Relaxed point defects in MgCdS2 (Pna21)

Each is one defect in a periodic cell, named by the atoms that it adds and removes. Nearby atoms may have rearranged, and its site needn't be the most stable one. Unless it was free, the lattice is the bulk crystal's, which may come from another functional.

Mg in place of one S atom (Cd12Mg13S23, charge +1, atomic moments summing to 0.5 μB), relaxed in r2SCAN:
48
Lattice="-7.0861 0 6.6259 0 -8.1747 6.6259 7.0861 8.1747 6.6259" pbc="T T T"
S 0.558 1.258 2.326
Mg -0.576 -0.836 3.29
S -0.418 3 5.721
S 2.977 5.043 5.744
S -0.603 -0.878 5.77
S 2.924 1.056 5.908
S -0.526 -5.143 5.96
Cd -2.997 -0.944 6.675
Mg 0.609 1.029 6.673
Mg 4.106 3.067 6.676
Cd 0.463 -2.714 7.155
Mg 1.754 -5.13 7.5
S -3.164 3.144 8.917
S 0.472 0.872 9.128
S 4.064 3.166 9.125
S -2.901 -4.964 9.152
S -6.499 -2.89 9.208
S -2.952 -1.076 9.233
S 4.056 -1.046 9.2
S 0.591 5.142 9.221
S 4.157 7.174 9.231
Cd -0.424 -4.184 9.815
Cd -4.141 -7.043 9.923
Cd -0.633 3.031 9.947
Mg -4.187 -3.077 9.978
Mg 2.913 -3.033 9.956
Cd -4.204 0.981 10.006
Cd 2.885 1.092 10.015
Cd 6.47 3.17 10.026
Mg 2.944 5.162 9.988
Mg -0.675 -1.081 10.096
S -0.671 7.02 12.332
S -4.131 -3.239 12.442
S 3.018 5.087 12.436
S -0.559 -0.956 12.513
S -0.678 2.983 12.49
S -4.272 -6.97 12.565
S 2.902 1.15 12.574
Mg -2.656 -5.09 13.009
Mg -6.714 -7.38 13.108
Cd 0.607 -3.077 13.304
Cd -2.998 -1.093 13.268
Cd 4.05 -1.005 13.295
Mg 0.568 1.058 13.335
Mg 4.19 3.111 13.337
Cd 0.62 5.026 13.293
S 0.505 1.016 15.791
Mg -0.66 -1.033 16.511

Mg in place of one S atom (Cd12Mg13S23, charge -1, atomic moments summing to 0.3 μB), relaxed in r2SCAN:
48
Lattice="-7.0861 0 6.6259 0 -8.1747 6.6259 7.0861 8.1747 6.6259" pbc="T T T"
S 0.612 1.069 2.564
Mg -0.596 -0.898 3.402
S -0.482 -0.979 5.814
S 3.071 5.065 5.751
S -4.182 1.105 5.913
S 2.967 1.065 5.899
S -0.693 -5.07 6.03
S -0.53 2.977 6.065
Cd -2.867 -0.987 6.62
Mg 4.177 3.069 6.643
Mg 0.636 0.95 6.727
Cd 1.142 -2.416 7.58
Cd -1.254 -3.91 8.701
S -3.6 -5.042 8.785
S -2.964 3.145 9.077
S 4.087 3.125 9.097
S -6.598 -2.911 9.218
S -2.867 -1.149 9.193
S 4.309 -1.098 9.154
S 0.512 0.892 9.152
S 0.664 5.197 9.247
S 4.177 7.17 9.207
Mg -0.42 -1.311 9.818
Cd 2.956 0.938 9.835
Mg 2.918 -3.004 9.866
Cd -4.029 0.979 9.936
Cd -0.572 3.056 9.937
Mg 2.999 5.15 9.918
Cd -4.218 -7.149 9.991
Mg -4.287 -3.036 9.953
Cd 6.48 3.122 10.102
Mg 0.432 -4.995 10.477
S -0.445 -1.025 12.289
S 2.999 5.118 12.338
S -4.065 -3.149 12.365
S 2.866 0.967 12.391
S -0.586 3.018 12.511
S -0.472 7.27 12.468
Mg 3.989 2.995 13.04
Mg -2.92 -5.09 13.244
Cd -2.834 -1.094 13.19
Mg -6.52 -7.024 13.346
Cd 0.691 -3.041 13.338
Cd 4.208 -1.012 13.275
Mg 0.584 1 13.257
Cd 0.647 5.115 13.313
S 0.461 0.996 15.721
Mg -0.529 -0.995 16.656

Mg in place of one S atom (Cd12Mg13S23, charge -3, atomic moments summing to 0.3 μB), relaxed in r2SCAN:
48
Lattice="-7.0861 0 6.6259 0 -8.1747 6.6259 7.0861 8.1747 6.6259" pbc="T T T"
Mg -0.737 -1.018 3.488
Mg 1.483 2.954 4.163
S 2.83 4.774 5.534
S -0.596 -5.178 5.799
S -4.082 1.131 5.77
S 2.729 1.143 5.789
S -0.621 -1.059 5.957
S -0.585 3.002 5.969
Mg 4.054 3.003 6.618
Cd 0.592 -3.149 6.785
Cd -3.064 -0.995 6.819
Mg 0.496 0.971 6.751
S 4.24 -0.929 8.984
Cd -5.282 0.185 8.967
S -3.092 -4.969 9.098
S -3.174 3.095 9.086
S 4.025 3.086 9.065
Cd -0.525 -6.393 9.212
S -6.544 -2.981 9.238
S 0.525 0.939 9.202
S 0.548 5.043 9.237
S 0.779 -3.037 9.298
S -2.806 -1.11 9.356
S 4.004 6.881 9.351
Mg 3.137 -2.885 9.786
Cd -4.044 -7.158 9.875
Cd 6.461 3.055 9.891
Mg -4.166 -3.022 9.957
Mg -0.499 -1.136 10.008
Cd 2.941 0.999 10.031
Cd -0.836 2.978 9.965
Mg 2.828 4.956 10.065
S -0.511 7.109 12.161
S -4.116 -3.119 12.416
S -0.506 -0.952 12.456
S -0.667 2.989 12.545
S 2.983 5.004 12.487
S 2.99 1.039 12.553
Cd -3.012 -0.909 12.994
Mg -6.429 -7.254 13.118
Mg 0.66 1.048 13.241
Mg -2.92 -5.085 13.278
Cd 0.609 -3.076 13.334
Mg 4.175 3.048 13.337
Cd 0.565 5.153 13.312
Cd 5.099 0.098 14.027
S 0.587 0.963 15.666
Mg -0.549 -1.035 16.405

Cd in place of one S atom (Cd13Mg12S23, charge +4), relaxed in r2SCAN:
48
Lattice="-7.0861 0 6.6259 0 -8.1747 6.6259 7.0861 8.1747 6.6259" pbc="T T T"
Mg -0.94 -1.426 3.379
S -0.718 -0.735 5.653
S -0.452 3.022 5.811
S 3.028 4.949 5.817
S -0.516 -5.144 6.006
S 2.972 0.975 6.003
S -4.213 1.123 5.953
Cd 0.501 -2.703 6.403
Mg 0.65 1.033 6.641
Cd -3.06 -1.058 6.728
Mg 4.117 3.01 6.778
Cd 1.657 -5.188 7.537
S 0.673 -3.066 9.033
S -3.236 3.019 8.991
S -3.088 -5.066 9.072
S 0.491 0.907 9.061
S 3.991 7.018 9.131
S -6.477 -3.017 9.206
S -2.861 -1.224 9.248
S 4.006 3.075 9.212
S 0.511 5.047 9.224
S 4.063 -1.128 9.261
Cd -4.062 -7.199 9.931
Cd 6.396 3.105 9.873
Mg -4.208 -3.111 10.024
Mg -0.524 -1.063 10.002
Mg 2.821 5.05 9.991
Cd -0.924 -4.633 10.094
Mg 2.949 -3.102 10.057
Cd 2.858 0.964 10.053
Cd -0.45 2.947 10.138
Cd -3.546 0.908 10.259
S -0.531 -1.02 12.44
S 3.024 5.024 12.421
S -0.595 7.066 12.45
S -4.108 -3.243 12.48
S 2.857 1.065 12.599
S -0.657 2.897 12.633
Mg -2.684 -5.172 13.189
Cd 4.077 -1.054 13.192
Mg 4.128 3.021 13.249
Cd 0.634 4.999 13.246
Cd 0.694 -3.04 13.335
Cd -2.883 -1.135 13.379
Mg 0.567 0.937 13.427
S 0.483 0.879 16.01
Mg -0.75 -1.238 16.636
Mg 0.512 0.906 18.578

Cd in place of one S atom (Cd13Mg12S23, charge -2), loosely relaxed in r2SCAN:
48
Lattice="-7.0861 0 6.6259 0 -8.1747 6.6259 7.0861 8.1747 6.6259" pbc="T T T"
S 0.607 0.681 2.393
Mg -0.579 -1.18 3.285
S -0.572 -0.932 5.675
S -0.665 -5.226 5.782
S -4.215 1.106 5.938
S 2.862 1.088 5.892
S 3.172 5.076 6.042
S -0.806 2.89 6.128
Cd -2.909 -0.988 6.628
Cd 0.582 -3.03 6.66
Mg 0.532 0.997 6.67
Mg 4.185 2.998 6.674
S -3.063 -5.122 9.006
S -6.409 -3.111 9.135
S 0.53 1.125 9.108
S 4.088 3.108 9.106
S 0.638 5.208 9.07
Cd 0.714 -3.217 9.236
S -2.762 -1.052 9.189
S 4.309 -0.955 9.176
S -3.231 3.295 9.206
S 4.163 7.103 9.279
Mg -4.038 -3.07 9.836
Cd -0.705 3.255 9.801
Cd 6.485 2.993 9.914
Mg 2.879 5.095 9.884
Cd -4.153 -7.127 10.021
Cd -0.615 -5.355 10.021
Cd -4.15 1.009 9.951
Cd 2.912 1.006 9.952
Mg -0.416 -0.845 10.059
Mg 3.149 -2.735 10.293
Cd 0.606 -3.207 12.021
S -4.082 -3.115 12.248
S -0.623 2.985 12.429
S 3.011 5.075 12.365
S -0.54 7.201 12.364
S -0.624 -0.907 12.473
S 2.908 1.082 12.502
Cd -3.021 -1.062 13.249
Mg 0.587 1.023 13.245
Mg 4.139 3.073 13.212
Cd 0.596 5.082 13.207
Mg -6.543 -7.151 13.256
Mg -3.096 -5.03 13.371
Cd 4.2 -0.923 13.379
S 0.594 0.954 15.674
Mg -0.467 -1.042 16.533

Cd in place of one S atom (Cd13Mg12S23, charge -4), relaxed in r2SCAN:
48
Lattice="-7.0861 0 6.6259 0 -8.1747 6.6259 7.0861 8.1747 6.6259" pbc="T T T"
S 0.349 0.758 2.279
Mg -0.595 -1.182 3.27
S -0.272 -1.028 5.613
S 3.05 5.086 5.66
S -0.582 -5.186 5.752
S -4.155 0.961 5.982
S 2.835 1.21 5.956
S -0.674 2.875 6.084
Mg 4.114 3.16 6.633
Cd 1.114 -3.17 6.698
Mg 0.527 0.938 6.74
Cd -1.86 -2.053 7.446
S -3.202 -5.217 9.043
S -6.382 -3.09 9.114
Cd 0.167 -2.927 9.099
S 4.06 3.144 9.081
S -3.072 3.23 9.105
S 4.189 -1.003 9.154
S 0.486 1.099 9.192
S 0.695 5.226 9.192
S 4.148 7.036 9.185
S -3.189 -0.709 9.404
Mg -3.965 -3 9.779
Mg 2.786 -2.927 9.756
Cd 2.889 1.014 9.947
Cd 6.483 3.042 9.889
Cd -0.653 3.259 9.875
Cd -0.676 -5.286 9.973
Cd -4.536 1.316 9.996
Mg 2.93 5.107 10.039
Cd -4.192 -7.239 10.132
Mg -0.861 -0.704 10.171
Cd 0.434 -3.072 11.812
S -3.702 -3.171 12.17
S -0.579 7.203 12.334
S 2.934 1.103 12.502
S -0.622 3.106 12.511
S 3.179 5.084 12.474
S -0.608 -0.753 12.604
Mg -6.477 -7.149 13.145
Cd -3.042 -0.949 13.204
Cd 0.744 5.188 13.184
Mg -2.987 -5.227 13.289
Cd 4.11 -1.046 13.268
Mg 0.623 1.159 13.303
Mg 4.239 3.04 13.28
S 0.54 0.939 15.715
Mg -0.574 -1.065 16.506

Cd in place of one S atom (Cd13Mg12S23, charge +3, atomic moments summing to 0.5 μB), relaxed in r2SCAN:
48
Lattice="-7.0861 0 6.6259 0 -8.1747 6.6259 7.0861 8.1747 6.6259" pbc="T T T"
Mg -0.841 -1.412 3.427
S -0.625 -0.891 5.736
S 3.003 4.994 5.794
S -0.561 2.97 5.866
S -0.544 -5.169 5.966
S -4.252 1.133 5.99
S 2.917 1.051 5.978
Cd 0.623 -2.907 6.533
Cd -3.013 -1.038 6.68
Mg 0.597 1.002 6.68
Mg 4.115 3.054 6.735
Cd 1.386 -5.811 8.036
S -3.109 3.108 9.023
S -2.992 -5.054 9.085
S 0.665 -3.033 9.114
S 0.499 0.923 9.101
S -6.432 -3.019 9.16
S -2.888 -1.127 9.213
S 4.082 -1.069 9.218
S 4.028 3.1 9.173
S 0.552 5.062 9.195
S 4.072 7.05 9.175
Cd -4.041 -7.155 9.928
Cd 6.406 3.142 9.904
Cd -0.709 -4.922 10.046
Mg -4.139 -3.077 9.976
Mg 2.956 -3.043 10.015
Mg -0.558 -1.052 10.01
Cd -0.599 2.987 10.036
Mg 2.851 5.068 9.979
Cd 2.863 1.005 10.051
Cd -3.714 0.974 10.202
S -4.069 -3.141 12.4
S 3.022 5.033 12.413
S -0.617 7.064 12.387
S -0.529 -0.994 12.452
S 2.866 1.084 12.604
S -0.667 2.917 12.578
Mg -2.848 -5.078 13.186
Cd 4.079 -1.038 13.226
Cd 0.619 5.008 13.207
Cd 0.639 -3.084 13.285
Cd -2.912 -1.057 13.317
Mg 4.144 3.038 13.256
Mg 0.564 0.975 13.393
S 0.513 0.911 15.984
Mg -0.724 -1.218 16.565
Mg 0.501 0.915 18.56

Cd in place of one S atom (Cd13Mg12S23, charge -3, atomic moments summing to 0.4 μB), relaxed in r2SCAN:
48
Lattice="-7.0861 0 6.6259 0 -8.1747 6.6259 7.0861 8.1747 6.6259" pbc="T T T"
S 0.334 0.992 2.359
Mg -0.577 -1.063 3.231
S -0.276 -1.003 5.59
S 3.059 5.08 5.645
S -0.56 -5.144 5.77
S -4.154 0.961 5.973
S 2.881 1.184 5.965
S -0.664 2.881 6.119
Cd 1.117 -3.1 6.627
Mg 4.134 3.159 6.635
Mg 0.567 0.928 6.728
Cd -1.882 -2.056 7.382
S -3.237 -5.196 9.03
S -6.431 -3.031 9.102
Cd 0.164 -2.982 9.055
S 4.061 3.149 9.082
S -3.02 3.178 9.113
S 4.187 -1.023 9.167
S 0.487 0.988 9.18
S 0.702 5.206 9.214
S 4.158 7.071 9.177
S -3.247 -0.754 9.317
Mg 2.85 -2.994 9.748
Mg -4.052 -3.001 9.785
Cd 2.905 1.024 9.94
Cd 6.482 3.069 9.893
Cd -0.588 3.199 9.892
Cd -4.484 1.296 10.03
Mg 2.954 5.127 10.035
Cd -4.231 -7.251 10.122
Mg -0.977 -0.734 10.144
Cd -0.905 -5.248 10.156
Cd 0.469 -3.103 11.813
S -3.681 -3.174 12.164
S -0.556 7.228 12.378
S -0.571 -0.806 12.538
S 2.939 1.092 12.49
S -0.603 3.082 12.514
S 3.193 5.083 12.475
Mg -6.467 -7.111 13.181
Cd -2.992 -0.975 13.236
Mg 4.239 3.025 13.249
Cd 0.752 5.176 13.17
Mg -3.003 -5.236 13.303
Cd 4.118 -1.048 13.261
Mg 0.63 1.125 13.297
S 0.509 0.94 15.714
Mg -0.568 -1.083 16.547
